Relaxed surfaces of HfSi (Cmcm)

Miller indices refer to the conventional cell with roughly a = 3.7 Å, b = 9.8 Å, c = 3.7 Å. A slab's termination, or an adsorbate's site, needn't be the most stable one. Unless it was free, the lattice is the bulk crystal's, which may come from another functional.

A (010) slab with Si8 beyond the crystal's formula (8 Hf and 16 Si atoms), relaxed in r2SCAN:
24
Lattice="3.7269 0 0 0 7.3902 0 0 0 28.1546" pbc="T T F"
Si 0.932 0.006 7.161
Si 0.932 5.151 7.944
Si 2.795 1.16 8.061
Si 2.795 3.634 8.165
Hf 0.932 0.107 10.076
Hf 0.932 3.846 10.277
Si 2.795 1.958 10.74
Si 2.795 5.698 10.836
Si 0.932 1.982 12.377
Si 0.932 5.71 12.405
Hf 2.795 0.157 13.043
Hf 2.795 3.837 13.051
Hf 0.932 1.984 15.099
Hf 0.932 5.704 15.114
Si 2.795 0.131 15.775
Si 2.795 3.856 15.75
Si 0.932 3.85 17.313
Si 0.932 0.109 17.413
Hf 2.795 1.998 17.878
Hf 2.795 5.645 18.088
Si 0.932 1.794 19.986
Si 0.932 6.709 20.098
Si 2.795 3.318 20.21
Si 2.795 5.558 20.996

A (010) slab with Si4 beyond the crystal's formula (4 Hf and 8 Si atoms), relaxed in r2SCAN:
12
Lattice="3.6951 0 0 0 3.7269 0 0 0 27.6588" pbc="T T F"
Si 1.848 0.932 7.973
Si 0 2.795 7.958
Si 1.848 2.795 9.747
Hf 0 0.932 10.347
Hf 1.848 2.795 12.403
Si 0 0.932 13.048
Si 0 2.795 14.61
Hf 1.848 0.932 15.256
Hf 0 2.795 17.311
Si 1.848 0.932 17.911
Si 0 0.932 19.7
Si 1.848 2.795 19.686
